Relaxed point defects in Al4MgSiAs6 (P-421m)

Each is one defect in a periodic cell, named by the atoms that it adds and removes. Nearby atoms may have rearranged, and its site needn't be the most stable one. Unless it was free, the lattice is the bulk crystal's, which may come from another functional.

One As vacancy (Al32As47Mg8Si8, charge +3), relaxed in r2SCAN:
95
Lattice="11.4756 0 0 0 11.4756 0 0 0 16.7828" pbc="T T T"
Al 5.771 5.689 0.01
Al 2.818 8.645 0.008
As 9.87 1.266 1.335
As 4.039 6.915 1.329
As 4.252 1.303 1.436
As 7.31 4.411 1.389
As 9.91 7.127 1.436
As 7.256 10.125 1.401
As 1.542 10.185 1.388
Mg 5.677 8.552 2.697
Mg 11.304 2.707 2.822
Mg 5.788 2.891 2.75
Si 8.595 5.747 2.83
Mg 0.023 8.664 2.751
Si 8.578 11.449 2.84
Si 2.872 11.47 2.835
Si 3.141 6.011 3.217
As 1.541 1.413 4.17
As 7.251 1.371 4.197
As 10.011 4.418 4.171
As 7.229 7.118 4.174
As 4.244 10.101 4.174
As 9.974 10.122 4.198
As 4.281 4.342 4.266
As 1.474 7.155 4.267
Al 11.474 0.032 5.582
Al 8.637 2.869 5.582
Al 8.601 8.623 5.591
Al 5.75 11.474 5.589
Al 2.859 2.869 5.67
Al -0.001 5.731 5.667
Al 5.803 5.776 5.66
Al 2.905 8.677 5.664
As 4.354 1.46 6.997
As 10.087 1.481 6.995
As 1.398 4.271 7.032
As 7.17 4.254 6.996
As 4.349 7.22 7.013
As 10.065 7.224 6.995
As 1.38 10.041 7
As 7.13 10.004 6.99
Al 2.875 0.006 8.344
Al 8.61 5.747 8.344
Al 8.603 11.474 8.325
Al 2.878 5.747 8.357
Al 5.753 2.862 8.46
Al 11.47 2.865 8.478
Al 5.749 8.618 8.478
Al 11.465 8.623 8.462
As 1.473 1.394 9.796
As 7.21 1.384 9.8
As 4.28 4.339 9.793
As 10 4.344 9.796
As 1.469 7.15 9.792
As 7.213 7.134 9.803
As 4.264 10.082 9.8
As 9.991 10.085 9.802
Al 11.469 0.006 11.18
Al 2.881 2.859 11.173
Al 8.609 2.864 11.176
Al 5.739 5.742 11.192
Al 11.464 5.753 11.173
Al 2.875 8.608 11.19
Al 8.596 8.61 11.201
Al 5.738 11.462 11.2
As 4.359 1.491 12.597
As 10.108 1.507 12.59
As 1.378 4.25 12.553
As 7.114 4.229 12.576
As 4.367 7.235 12.597
As 10.097 7.228 12.6
As 1.359 9.98 12.573
As 7.095 9.964 12.612
Si 0.026 2.888 13.881
Si 5.757 2.853 13.908
Si 11.458 8.628 13.909
Mg 8.604 0 14.028
Mg 2.855 5.727 14.003
Mg 8.58 5.721 14.04
Si 5.725 8.594 13.96
Mg 2.857 11.442 14.032
As 1.251 1.547 15.411
As 7.043 1.537 15.381
As 10.166 4.112 15.418
As 4.43 4.199 15.354
As 1.329 7.301 15.355
As 7.037 7.271 15.422
As 4.405 9.909 15.423
As 10.139 9.913 15.381
Al 3.173 2.463 16.435
Al 11.069 6.044 16.438
Al 8.556 2.838 16.777
Al 8.573 8.633 16.771
Al 5.765 11.446 16.773
Al 11.442 11.428 16.775

One As vacancy (Al32As47Mg8Si8, charge -3), loosely relaxed in r2SCAN:
95
Lattice="11.4756 0 0 0 11.4756 0 0 0 16.7828" pbc="T T T"
Al 8.634 2.863 -0.001
Al 5.653 5.696 0.036
Al 2.829 8.526 0.034
Al 8.587 8.588 0.036
Al 5.722 11.463 0.04
Al 2.563 3.042 0.253
Al 0.196 5.449 0.265
As 4.156 1.334 1.321
As 9.937 7.025 1.316
As 10.053 1.445 1.437
As 7.275 4.405 1.387
As 3.993 6.863 1.427
As 1.536 10.144 1.385
As 7.284 10.152 1.404
Mg 0.624 3.482 2.334
Mg 5.671 2.876 2.727
Mg 0.003 8.54 2.721
Mg 5.64 8.506 2.664
Si 2.879 0.03 2.789
Si 8.663 0.052 2.785
Si 2.546 5.42 2.821
Si 8.64 5.748 2.788
As 1.49 1.503 4.056
As 10.111 4.351 4.05
As 7.262 1.395 4.16
As 4.266 4.404 4.245
As 1.531 7.132 4.239
As 7.247 7.112 4.165
As 4.243 10.113 4.165
As 10.004 10.129 4.163
Al 5.759 0.007 5.542
Al 0.042 0.079 5.493
Al 8.685 2.909 5.492
Al 8.612 8.629 5.543
Al 2.91 2.874 5.552
Al 5.769 5.739 5.588
Al 0 5.778 5.55
Al 2.869 8.635 5.585
As 4.354 1.453 6.983
As 10.093 1.486 6.958
As 1.395 4.268 6.968
As 7.201 4.272 6.971
As 4.359 7.23 6.994
As 10.061 7.224 6.981
As 7.143 10.015 6.977
As 1.402 10.068 6.969
Al 2.877 0.015 8.339
Al 8.619 0.016 8.306
Al 2.867 5.742 8.299
Al 8.621 5.748 8.338
Al 0.007 2.88 8.439
Al 5.76 2.872 8.416
Al 0.002 8.631 8.415
Al 5.745 8.616 8.454
As 1.471 1.403 9.804
As 7.207 1.394 9.788
As 4.267 4.336 9.773
As 10.008 4.344 9.807
As 1.46 7.137 9.773
As 7.205 7.132 9.806
As 4.262 10.078 9.808
As 9.999 10.081 9.787
Al 5.732 0.002 11.213
Al 2.868 2.874 11.214
Al 8.588 2.875 11.21
Al 0.001 5.739 11.217
Al 5.724 5.726 11.208
Al 2.851 8.597 11.204
Al 8.604 8.606 11.21
Al 0.001 11.465 11.209
As 4.358 1.487 12.612
As 10.085 1.486 12.576
As 1.36 4.23 12.611
As 7.071 4.227 12.619
As 4.339 7.216 12.604
As 10.087 7.232 12.61
As 1.351 9.945 12.613
As 7.085 9.959 12.611
Si 11.441 2.839 13.979
Si 5.684 2.868 14.03
Si 5.71 8.582 13.991
Si 11.47 8.558 14.024
Mg 2.849 5.726 14.123
Mg 8.585 5.726 14.088
Mg 2.857 11.45 14.081
Mg 8.596 11.47 14.066
As 1.322 1.533 15.373
As 7.048 1.528 15.422
As 10.149 4.198 15.384
As 7.012 7.259 15.445
As 4.392 9.887 15.444
As 10.128 9.917 15.42
As 4.317 4.13 15.497
As 1.259 7.198 15.496
Al 11.466 0.023 16.78

One As vacancy (Al32As47Mg8Si8, charge +1), relaxed in r2SCAN:
95
Lattice="11.4756 0 0 0 11.4756 0 0 0 16.7828" pbc="T T T"
Al 8.582 8.643 0.015
Al 5.775 11.448 0.015
Al 8.596 2.835 0.054
Al 5.696 5.74 0.055
Al 2.868 8.567 0.054
Al 11.438 11.467 0.055
As 4.249 1.298 1.447
As 7.283 4.418 1.386
As 4.026 6.898 1.423
As 1.548 10.156 1.385
As 7.315 10.183 1.431
As 10.046 1.443 1.464
As 9.905 7.118 1.451
Mg 0.369 3.245 2.603
Mg 5.667 8.541 2.678
Mg 5.751 2.912 2.802
Si 2.596 5.472 2.787
Si 8.592 5.726 2.844
Mg 0.04 8.627 2.804
Si 2.854 11.466 2.843
Si 8.661 0.058 2.851
As 1.493 1.432 4.134
As 10.035 4.369 4.138
As 7.253 1.374 4.205
As 4.187 4.363 4.199
As 1.492 7.063 4.201
As 7.221 7.113 4.174
As 4.237 10.093 4.175
As 9.977 10.126 4.207
Al 0 0.045 5.564
Al 2.883 2.853 5.606
Al 8.648 2.872 5.563
Al 5.706 5.741 5.566
Al 11.46 5.756 5.606
Al 2.868 8.58 5.57
Al 8.592 8.614 5.584
Al 5.742 11.464 5.582
As 7.144 4.271 6.947
As 4.347 1.451 6.995
As 10.084 1.48 7.001
As 1.389 4.259 6.998
As 4.337 7.207 6.996
As 10.054 7.216 6.994
As 1.399 10.017 6.95
As 7.128 10.002 6.996
Al 8.606 0.001 8.325
Al 2.862 5.732 8.326
Al 8.586 5.741 8.32
Al 2.87 11.46 8.321
Al 5.756 2.867 8.431
Al 11.471 8.625 8.43
Al 0.003 2.874 8.467
Al 5.732 8.601 8.46
As 1.479 1.384 9.795
As 7.209 1.392 9.8
As 4.278 4.337 9.786
As 9.99 4.351 9.794
As 1.468 7.149 9.786
As 7.204 7.129 9.805
As 4.259 10.073 9.802
As 10 10.082 9.8
Al 0.001 0.001 11.193
Al 2.888 2.854 11.178
Al 8.607 2.871 11.189
Al 5.732 5.737 11.202
Al 11.46 5.759 11.177
Al 2.87 8.601 11.203
Al 8.598 8.607 11.198
Al 5.734 11.465 11.198
As 4.367 1.487 12.614
As 10.113 1.508 12.6
As 1.374 4.245 12.557
As 7.11 4.232 12.604
As 4.371 7.238 12.617
As 10.092 7.236 12.613
As 1.365 9.976 12.605
As 7.099 9.969 12.61
Si 0.022 2.891 13.917
Mg 8.606 0.001 14.042
Si 5.757 2.848 13.954
Mg 2.855 5.723 14.025
Si 5.735 8.605 13.984
Si 11.453 8.625 13.953
Mg 8.573 5.749 14.072
Mg 2.879 11.443 14.071
As 1.272 1.544 15.42
As 7.067 1.536 15.417
As 10.152 4.143 15.419
As 4.426 4.202 15.382
As 1.33 7.291 15.383
As 10.142 9.936 15.415
As 7.033 7.283 15.454
As 4.412 9.902 15.454
Al 3.112 2.556 16.548
Al 11.17 5.975 16.558

One As vacancy (Al32As47Mg8Si8, charge -1), loosely relaxed in r2SCAN:
95
Lattice="11.4756 0 0 0 11.4756 0 0 0 16.7828" pbc="T T T"
Al 11.453 0.01 0.017
Al 5.666 0.06 0.043
Al 8.614 2.848 0.017
Al 8.666 8.536 0.043
Al 5.654 5.713 0.069
Al 2.842 8.525 0.071
As 4.009 1.486 1.307
As 10.089 6.88 1.308
As 10.072 1.468 1.448
As 7.277 4.4 1.392
As 1.528 10.148 1.393
As 7.315 10.187 1.381
As 3.996 6.866 1.479
Mg 0.524 3.395 2.536
Mg 5.663 2.885 2.734
Mg 0.009 8.537 2.733
Mg 5.671 8.546 2.657
Si 2.843 0.063 2.79
Si 8.669 0.065 2.804
Si 8.666 5.714 2.791
Si 2.604 5.477 2.985
As 1.482 1.479 4.119
As 10.083 4.355 4.12
As 7.277 7.122 4.128
As 4.247 10.149 4.13
As 7.249 1.398 4.157
As 9.999 10.121 4.159
As 4.275 4.381 4.293
As 1.506 7.149 4.292
Al 0.013 0.056 5.528
Al 8.662 2.886 5.528
Al 5.757 0.012 5.55
Al 2.899 2.864 5.609
Al 5.793 5.768 5.583
Al 11.466 5.773 5.609
Al 8.613 8.629 5.552
Al 2.896 8.661 5.584
As 4.356 1.452 6.997
As 10.081 1.476 6.977
As 1.394 4.267 7.004
As 7.189 4.278 6.969
As 4.368 7.238 6.985
As 10.056 7.23 6.998
As 7.138 10.012 6.974
As 1.408 10.06 6.97
Al 2.879 0.008 8.342
Al 8.61 0.006 8.315
Al 2.88 5.75 8.311
Al 8.613 5.75 8.341
Al 5.756 2.88 8.423
Al 0.009 8.628 8.425
Al 11.472 2.868 8.461
Al 5.749 8.618 8.461
As 1.47 1.386 9.808
As 7.199 1.393 9.785
As 4.272 4.343 9.786
As 9.991 4.342 9.808
As 1.473 7.142 9.785
As 7.212 7.135 9.811
As 4.265 10.08 9.811
As 9.998 10.071 9.786
Al 5.737 0 11.213
Al 2.868 2.866 11.199
Al 8.572 2.868 11.198
Al 5.734 5.738 11.209
Al 11.472 5.738 11.198
Al 2.868 8.604 11.209
Al 8.607 8.607 11.214
Al 11.473 11.442 11.199
As 10.051 1.447 12.547
As 4.359 1.488 12.612
As 1.347 4.217 12.588
As 7.073 4.227 12.626
As 10.094 7.227 12.612
As 4.382 7.252 12.606
As 1.36 9.944 12.627
As 7.094 9.963 12.623
Si 11.411 2.804 13.892
Si 5.692 2.862 14.008
Mg 2.872 5.74 14.018
Si 5.735 8.603 14.023
Si 11.469 8.561 14.007
Mg 8.569 5.752 14.076
Mg 2.885 11.436 14.076
Mg 8.587 11.456 14.084
As 1.263 1.501 15.318
As 10.111 4.133 15.321
As 7.035 1.534 15.424
As 4.342 4.197 15.435
As 1.33 7.212 15.434
As 10.142 9.904 15.423
As 7.025 7.256 15.481
As 4.389 9.892 15.483
Al 2.457 3.134 16.707
Al 0.268 5.327 16.71

One As vacancy (Al32As47Mg8Si8, charge +2, atomic moments summing to 0.4 μB), loosely relaxed in r2SCAN:
95
Lattice="11.4756 0 0 0 11.4756 0 0 0 16.7828" pbc="T T T"
Al 8.565 2.838 0.021
Al 5.73 5.721 0.031
Al 2.849 8.6 0.031
Al 8.573 8.639 -0.001
Al 5.769 11.442 0
Al 11.443 11.436 0.021
As 4.25 1.293 1.442
As 9.938 1.334 1.385
As 7.29 4.415 1.389
As 4.077 6.948 1.378
As 9.903 7.123 1.442
As 1.546 10.162 1.388
As 7.285 10.154 1.416
Mg 0.022 2.898 2.724
Mg 5.685 8.558 2.702
Si 8.614 0.01 2.849
Mg 5.765 2.898 2.78
Si 8.585 5.741 2.835
Mg 0.029 8.639 2.781
Si 2.866 11.457 2.839
Si 2.858 5.729 2.982
As 1.53 1.412 4.16
As 7.254 1.374 4.202
As 10.011 4.406 4.161
As 7.225 7.116 4.181
As 4.245 10.097 4.182
As 9.977 10.125 4.202
As 4.254 4.348 4.251
As 1.479 7.128 4.251
Al 0 0.036 5.574
Al 2.883 2.863 5.637
Al 8.642 2.871 5.575
Al 5.756 5.76 5.618
Al 11.468 5.755 5.635
Al 2.888 8.629 5.619
Al 8.602 8.618 5.589
Al 5.748 11.474 5.587
As 4.353 1.454 7.002
As 10.086 1.479 6.995
As 1.394 4.266 7.009
As 7.162 4.266 6.975
As 4.346 7.218 7.005
As 10.06 7.223 7.002
As 1.394 10.032 6.977
As 7.131 10.004 6.99
Al 8.605 0.001 8.324
Al 2.872 5.741 8.335
Al 8.602 5.746 8.336
Al 2.874 11.473 8.336
Al 5.759 2.867 8.445
Al 11.471 8.628 8.447
Al 0 2.871 8.467
Al 5.743 8.613 8.469
As 1.476 1.394 9.795
As 7.213 1.391 9.801
As 4.279 4.339 9.787
As 10 4.349 9.796
As 1.471 7.149 9.786
As 7.208 7.132 9.805
As 4.262 10.078 9.803
As 9.997 10.087 9.801
Al -0.001 0.006 11.186
Al 2.887 2.859 11.175
Al 8.611 2.87 11.184
Al 5.734 5.741 11.196
Al 11.465 5.76 11.176
Al 2.872 8.604 11.196
Al 8.598 8.61 11.197
Al 5.738 11.466 11.197
As 4.362 1.489 12.604
As 10.112 1.508 12.597
As 1.378 4.249 12.555
As 7.109 4.229 12.589
As 4.37 7.239 12.608
As 10.094 7.234 12.604
As 1.362 9.979 12.589
As 7.099 9.969 12.608
Si 5.755 2.849 13.931
Si 0.024 2.891 13.899
Si 11.455 8.626 13.93
Mg 8.606 0.001 14.035
Mg 2.856 5.727 14.014
Mg 8.572 5.738 14.049
Si 5.732 8.602 13.971
Mg 2.869 11.441 14.049
As 1.26 1.543 15.417
As 7.052 1.533 15.397
As 10.151 4.127 15.415
As 4.429 4.201 15.367
As 1.33 7.297 15.368
As 7.035 7.278 15.434
As 4.407 9.905 15.436
As 10.139 9.922 15.396
Al 3.156 2.494 16.478
Al 11.1 6.024 16.479

One As vacancy (Al32As47Mg8Si8, charge -2, atomic moments summing to 0.4 μB), loosely relaxed in r2SCAN:
95
Lattice="11.4756 0 0 0 11.4756 0 0 0 16.7828" pbc="T T T"
Al 5.694 0.017 0.047
Al 11.453 0.016 0.008
Al 8.621 2.849 0.008
Al 8.62 8.564 0.045
Al 2.504 3.053 0.09
Al 0.185 5.382 0.088
Al 5.65 5.701 0.056
Al 2.831 8.521 0.056
As 4.09 1.4 1.312
As 10.004 6.961 1.312
As 10.063 1.458 1.447
As 7.278 4.402 1.389
As 1.532 10.149 1.388
As 7.301 10.171 1.393
As 4.001 6.871 1.463
Mg 0.627 3.494 2.397
Mg 5.672 2.877 2.725
Mg 0.006 8.544 2.724
Mg 5.661 8.532 2.662
Si 2.861 0.049 2.79
Si 8.668 0.059 2.795
Si 8.654 5.731 2.791
Si 2.603 5.471 2.944
As 1.482 1.508 4.07
As 10.112 4.349 4.069
As 7.263 7.117 4.148
As 4.246 10.133 4.148
As 7.259 1.399 4.159
As 10.006 10.128 4.163
As 4.283 4.387 4.279
As 1.517 7.153 4.275
Al 5.761 0.01 5.545
Al 0.032 0.079 5.503
Al 8.684 2.899 5.502
Al 8.615 8.632 5.546
Al 2.902 2.865 5.58
Al 5.787 5.757 5.59
Al 11.469 5.773 5.577
Al 2.886 8.656 5.589
As 4.357 1.452 6.988
As 10.088 1.481 6.967
As 1.395 4.267 6.985
As 7.202 4.274 6.966
As 4.364 7.235 6.99
As 10.058 7.227 6.987
As 7.141 10.013 6.976
As 1.402 10.069 6.968
Al 2.878 0.012 8.339
Al 8.614 0.011 8.309
Al 2.874 5.745 8.304
Al 8.618 5.749 8.34
Al 0.003 2.873 8.45
Al 5.76 2.878 8.416
Al 0.007 8.629 8.418
Al 5.747 8.617 8.46
As 1.47 1.391 9.808
As 7.201 1.393 9.785
As 4.269 4.338 9.777
As 9.997 4.34 9.809
As 1.469 7.14 9.778
As 7.208 7.133 9.811
As 4.263 10.081 9.809
As 9.999 10.076 9.784
Al 5.735 0 11.215
Al 2.867 2.869 11.206
Al 8.576 2.87 11.206
Al 5.725 5.73 11.208
Al 11.473 5.739 11.205
Al 2.861 8.599 11.208
Al 8.606 8.607 11.212
Al 11.474 11.449 11.207
As 4.356 1.486 12.612
As 10.069 1.467 12.562
As 1.351 4.224 12.597
As 7.064 4.225 12.625
As 4.36 7.231 12.608
As 10.09 7.228 12.611
As 1.354 9.936 12.624
As 7.09 9.959 12.619
Si 11.426 2.821 13.934
Si 5.682 2.862 14.023
Si 5.719 8.592 14.01
Si 11.466 8.555 14.022
Mg 2.859 5.73 14.071
Mg 8.567 5.743 14.076
Mg 2.872 11.437 14.077
Mg 8.591 11.464 14.077
As 1.289 1.507 15.337
As 10.113 4.162 15.339
As 7.037 1.527 15.425
As 10.13 9.909 15.424
As 4.321 4.16 15.472
As 1.29 7.194 15.468
As 7.013 7.256 15.465
As 4.385 9.885 15.467

One Mg vacancy (Al32As48Mg7Si8, charge -2), relaxed in r2SCAN:
95
Lattice="11.4756 0 0 0 11.4756 0 0 0 16.7828" pbc="T T T"
Al 5.732 0.01 0.017
Al 5.742 5.729 0.017
Al 2.858 8.612 0.018
Al 8.616 8.603 0.018
Al 11.422 0.066 0.085
Al 8.67 2.817 0.085
Al 2.803 2.922 0.085
Al 0.051 5.674 0.085
As 4.174 1.326 1.388
As 7.3 4.414 1.389
As 9.931 7.044 1.389
As 4.191 7.061 1.384
As 1.543 10.171 1.389
As 7.283 10.153 1.384
As 10.066 1.461 1.565
As 1.408 4.279 1.565
Mg 5.737 2.87 2.737
Mg -0.001 8.607 2.738
Mg 5.737 8.607 2.739
Si 8.647 0.04 2.77
Si 2.829 5.698 2.77
Si 2.817 0.053 2.861
Si 8.659 5.685 2.863
As 1.36 1.508 4.008
As 10.115 4.229 4.01
As 7.257 1.362 4.183
As 4.219 4.377 4.184
As 1.507 7.087 4.183
As 7.249 7.096 4.178
As 4.227 10.118 4.179
As 9.968 10.126 4.184
Al 0.048 0.064 5.498
Al 2.805 2.822 5.498
Al 8.67 2.917 5.499
Al 11.427 5.674 5.499
Al 5.738 0.006 5.564
Al 5.738 5.733 5.564
Al 2.864 8.606 5.564
Al 8.611 8.607 5.564
As 4.324 1.481 6.959
As 10.083 1.477 6.958
As 1.393 4.261 6.957
As 7.151 4.256 6.959
As 4.34 7.208 6.983
As 10.087 7.194 6.96
As 1.389 10.02 6.959
As 7.135 10.005 6.982
Al 2.866 0.003 8.301
Al 8.618 0.012 8.3
Al 2.857 5.726 8.3
Al 8.609 5.735 8.3
Al 0 2.869 8.427
Al 5.737 2.869 8.419
Al 0 8.608 8.419
Al 5.738 8.607 8.447
As 1.474 1.395 9.789
As 7.211 1.397 9.782
As 4.264 4.341 9.783
As 10 4.344 9.789
As 1.472 7.134 9.782
As 7.217 7.127 9.79
As 4.258 10.086 9.791
As 10.003 10.08 9.783
Al -0.001 -0.001 11.197
Al 5.736 0.007 11.196
Al 2.869 2.87 11.198
Al 8.605 2.87 11.197
Al -0.001 5.74 11.196
Al 5.738 5.732 11.196
Al 2.862 8.609 11.197
Al 8.612 8.607 11.197
As 4.37 1.504 12.606
As 10.109 1.503 12.599
As 1.365 4.236 12.599
As 7.104 4.235 12.606
As 4.367 7.236 12.596
As 10.11 7.241 12.605
As 1.364 9.974 12.606
As 7.107 9.979 12.595
Si -0.001 2.87 13.991
Si 5.738 2.869 13.995
Si -0.001 8.607 13.996
Si 5.738 8.607 13.97
Mg 2.855 0.014 14.072
Mg 8.608 0.003 14.07
Mg 2.865 5.737 14.07
Mg 8.619 5.726 14.071
As 1.317 1.552 15.431
As 7.075 1.557 15.431
As 4.399 4.182 15.429
As 10.156 4.188 15.429
As 1.312 7.269 15.431
As 7.062 7.283 15.406
As 4.413 9.931 15.405
As 10.162 9.946 15.43

One Mg vacancy (Al32As48Mg7Si8, charge -1, atomic moments summing to 0.5 μB), loosely relaxed in r2SCAN:
95
Lattice="11.4756 0 0 0 11.4756 0 0 0 16.7828" pbc="T T T"
Al 5.742 0.002 0.004
Al 5.735 5.736 0.005
Al 2.866 8.601 0.005
Al 8.608 8.61 0.007
Al 11.454 0.062 0.086
Al 2.806 2.89 0.086
Al 8.669 2.85 0.089
Al 0.019 5.676 0.089
As 4.194 1.317 1.379
As 7.282 4.422 1.383
As 4.175 7.044 1.38
As 9.923 7.063 1.383
As 1.552 10.15 1.378
As 7.3 10.17 1.38
As 10.048 1.44 1.596
As 1.429 4.297 1.597
Mg 5.737 2.869 2.732
Mg 0.001 8.607 2.733
Mg 5.738 8.606 2.717
Si 2.852 0.017 2.819
Si 8.627 0.019 2.818
Si 2.849 5.718 2.819
Si 8.624 5.72 2.826
As 1.403 1.467 3.996
As 10.077 4.267 3.996
As 7.234 1.359 4.188
As 4.243 4.379 4.188
As 1.51 7.112 4.189
As 7.241 7.103 4.181
As 4.233 10.111 4.179
As 9.966 10.101 4.189
Al 0.011 0.054 5.497
Al 2.815 2.859 5.498
Al 8.661 2.879 5.5
Al 11.464 5.684 5.5
Al 5.741 5.741 5.575
Al 2.873 8.61 5.574
Al 8.603 8.604 5.575
Al 5.734 11.472 5.573
As 4.309 1.473 6.945
As 7.165 4.263 6.944
As 10.082 7.18 6.945
As 1.395 10.035 6.945
As 10.087 1.477 6.968
As 1.39 4.259 6.968
As 4.344 7.213 6.987
As 7.131 10.001 6.987
Al 2.862 0.006 8.31
Al 8.612 0.007 8.304
Al 2.862 5.733 8.304
Al 8.611 5.734 8.309
Al 0.001 2.868 8.444
Al 5.736 2.869 8.399
Al -0.001 8.608 8.4
Al 5.737 8.608 8.456
As 1.477 1.392 9.802
As 7.202 1.399 9.773
As 4.271 4.339 9.773
As 9.999 4.346 9.798
As 1.469 7.142 9.773
As 7.216 7.128 9.791
As 4.258 10.088 9.792
As 10.005 10.074 9.773
Al 5.735 0.009 11.196
Al 2.88 2.871 11.2
Al 8.594 2.87 11.197
Al 5.737 5.731 11.194
Al 11.474 5.751 11.198
Al 2.86 8.609 11.195
Al 8.613 8.607 11.194
Al 11.474 11.464 11.2
As 4.379 1.503 12.618
As 10.106 1.503 12.592
As 1.366 4.238 12.593
As 7.095 4.237 12.615
As 4.367 7.239 12.589
As 10.107 7.25 12.615
As 1.366 9.964 12.618
As 7.106 9.977 12.59
Si 5.738 2.871 14.012
Si 11.473 2.871 13.98
Si 5.737 8.608 13.962
Si 11.473 8.606 14.012
Mg 2.862 0.006 14.071
Mg 8.605 0.002 14.056
Mg 2.867 5.739 14.056
Mg 8.61 5.734 14.069
As 1.319 1.55 15.419
As 7.091 1.552 15.442
As 4.385 4.19 15.44
As 10.153 4.192 15.42
As 1.317 7.253 15.442
As 7.057 7.289 15.405
As 4.418 9.925 15.404
As 10.153 9.96 15.44

One Al vacancy (Al31As48Mg8Si8, charge -3), relaxed in r2SCAN:
95
Lattice="11.4756 0 0 0 11.4756 0 0 0 16.7828" pbc="T T T"
Al 5.737 0 -0.001
Al -0.001 5.736 0.002
Al 5.737 5.737 0.005
Al 8.679 2.803 0.076
Al 2.794 8.672 0.075
As 10.005 1.135 1.227
As 1.469 10.341 1.227
As 4.199 1.338 1.382
As 1.544 4.385 1.383
As 7.293 4.411 1.374
As 4.18 7.063 1.373
As 9.93 7.088 1.384
As 7.275 10.137 1.382
Mg 11.414 2.744 2.602
Mg 0.057 8.732 2.601
Si 8.613 0.082 2.746
Mg 5.742 2.871 2.728
Mg 5.731 8.604 2.727
Si 2.862 11.392 2.745
Si 2.846 5.743 2.797
Si 8.628 5.73 2.798
As 1.518 1.347 4.14
As 1.471 7.14 4.15
As 9.956 10.127 4.143
As 7.218 1.362 4.211
As 10.002 4.335 4.153
As 4.222 4.379 4.184
As 7.252 7.096 4.182
As 4.257 10.112 4.213
Al 0 0 5.531
Al 0 5.738 5.545
Al 5.737 -0.001 5.602
Al 2.852 2.848 5.551
Al 8.608 2.864 5.56
Al 5.737 5.738 5.572
Al 2.866 8.609 5.56
Al 8.622 8.625 5.552
As 4.328 1.477 6.999
As 10.082 1.463 6.976
As 1.395 4.264 6.974
As 7.137 4.264 6.985
As 4.338 7.211 6.985
As 10.079 7.21 6.975
As 1.393 10.011 6.976
As 7.146 9.997 6.999
Al 2.86 0 8.336
Al 2.865 5.735 8.322
Al 8.609 5.739 8.323
Al 8.614 11.474 8.336
Al 0 2.858 8.445
Al 11.474 8.617 8.446
Al 5.74 2.866 8.459
Al 5.733 8.609 8.459
As 1.467 1.391 9.808
As 7.213 1.394 9.809
As 4.263 4.34 9.799
As 9.994 4.324 9.782
As 7.211 7.134 9.798
As 1.479 7.15 9.781
As 4.261 10.082 9.81
As 10.007 10.084 9.809
Al 5.737 0 11.238
Al 8.63 2.846 11.233
Al 2.866 2.869 11.223
Al 5.736 5.738 11.213
Al 11.474 5.738 11.169
Al 2.842 8.629 11.233
Al 8.607 8.607 11.222
Al -0.001 0 11.252
As 4.336 1.472 12.634
As 7.099 4.22 12.599
As 1.367 4.272 12.565
As 10.105 7.205 12.565
As 4.374 7.256 12.599
As 7.137 10.003 12.634
As 10.134 1.517 12.652
As 1.339 9.958 12.651
Si 5.739 2.843 13.985
Si 0.094 2.874 14.03
Si 5.735 8.632 13.986
Si 11.38 8.6 14.031
Mg 2.873 5.736 14.061
Mg 8.6 5.74 14.061
Mg 2.735 0.066 14.185
Mg 8.737 11.41 14.187
As 7.092 1.541 15.407
As 4.425 4.183 15.408
As 10.144 4.197 15.402
As 1.33 7.278 15.403
As 7.049 7.292 15.41
As 4.38 9.934 15.405
As 1.143 1.502 15.559
As 10.331 9.972 15.56
Al 2.813 2.813 16.708
Al 8.66 8.661 16.709

One Al vacancy (Al31As48Mg8Si8, charge -2, atomic moments summing to 0.5 μB), relaxed in r2SCAN:
95
Lattice="11.4756 0 0 0 11.4756 0 0 0 16.7828" pbc="T T T"
Al 5.735 0 0.001
Al 5.738 5.736 0.011
Al 11.474 5.736 0.001
Al 8.643 8.646 0.004
Al 8.664 2.801 0.087
Al 2.812 8.673 0.089
As 9.998 1.1 1.196
As 1.473 10.366 1.199
As 4.198 1.322 1.4
As 1.527 4.389 1.397
As 7.292 4.413 1.38
As 4.183 7.059 1.379
As 9.95 7.082 1.403
As 7.273 10.155 1.401
Mg 11.402 2.727 2.602
Mg 0.073 8.744 2.609
Mg 5.743 2.874 2.737
Mg 5.728 8.601 2.738
Si 8.621 0.085 2.771
Si 2.85 5.741 2.808
Si 8.625 5.729 2.809
Si 2.851 11.389 2.767
As 1.509 1.347 4.147
As 10.002 4.33 4.149
As 9.964 10.128 4.15
As 7.221 1.366 4.215
As 4.221 4.377 4.19
As 1.475 7.14 4.15
As 7.254 7.097 4.188
As 4.251 10.109 4.215
Al 0 0 5.546
Al 0 5.736 5.544
Al 5.736 -0.001 5.603
Al 2.849 2.85 5.558
Al 8.61 2.866 5.568
Al 5.737 5.738 5.579
Al 2.865 8.607 5.569
Al 8.625 8.623 5.559
As 4.328 1.477 6.997
As 10.083 1.468 6.984
As 1.394 4.266 6.976
As 7.138 4.263 6.989
As 4.337 7.211 6.99
As 10.08 7.206 6.975
As 1.393 10.008 6.983
As 7.146 9.998 6.997
Al 2.862 -0.001 8.332
Al 8.613 0 8.331
Al 2.865 5.733 8.323
Al 8.608 5.741 8.323
Al 11.473 2.868 8.449
Al 0.001 8.608 8.447
Al 5.736 2.867 8.457
Al 5.738 8.608 8.458
As 1.466 1.393 9.8
As 7.211 1.395 9.802
As 4.259 4.339 9.801
As 9.994 4.338 9.792
As 1.48 7.141 9.789
As 7.215 7.136 9.801
As 4.264 10.081 9.804
As 10.009 10.082 9.8
Al 5.737 0.001 11.223
Al 11.474 0.001 11.229
Al 2.86 2.866 11.215
Al 8.614 2.861 11.218
Al 0 5.741 11.188
Al 5.737 5.738 11.206
Al 2.86 8.616 11.219
Al 8.614 8.61 11.214
As 4.347 1.486 12.618
As 10.123 1.52 12.619
As 7.094 4.227 12.604
As 1.371 4.261 12.585
As 4.38 7.25 12.604
As 10.103 7.221 12.59
As 1.354 9.962 12.62
As 7.126 9.989 12.618
Si 0.057 2.864 14.009
Si 5.727 2.855 13.986
Si 5.747 8.622 13.988
Si 11.428 8.613 14.01
Mg 2.805 0.012 14.127
Mg 8.663 0.002 14.12
Mg 8.612 5.724 14.066
Mg 2.863 5.752 14.065
As 7.069 1.561 15.418
As 4.402 4.189 15.411
As 10.146 4.176 15.415
As 1.33 7.297 15.42
As 7.073 7.286 15.412
As 4.401 9.917 15.416
As 1.235 1.488 15.479
As 10.218 9.981 15.47
Al 2.825 2.821 16.773
